Relaxed crystal structures

Cu2ZnSiSe3S (P1), relaxed in r2SCAN:
{"group": "P1", "cell": {"a": 5.482, "b": 5.49, "c": 6.611, "alpha": 65.85, "beta": 65.97, "gamma": 90.32}, "sites": [["Si", "1a", 0, 0, 0], ["Cu", "1a", 0.4749, 0.4772, 0.0088], ["Cu", "1a", 0.7693, 0.2383, 0.4809], ["Zn", "1a", 0.2411, 0.7565, 0.4901], ["S", "1a", 0.112, 0.1139, 0.2336], ["Se", "1a", 0.6391, 0.63, 0.2407], ["Se", "1a", 0.3644, 0.8809, 0.7548], ["Se", "1a", 0.87, 0.3544, 0.7558]]}
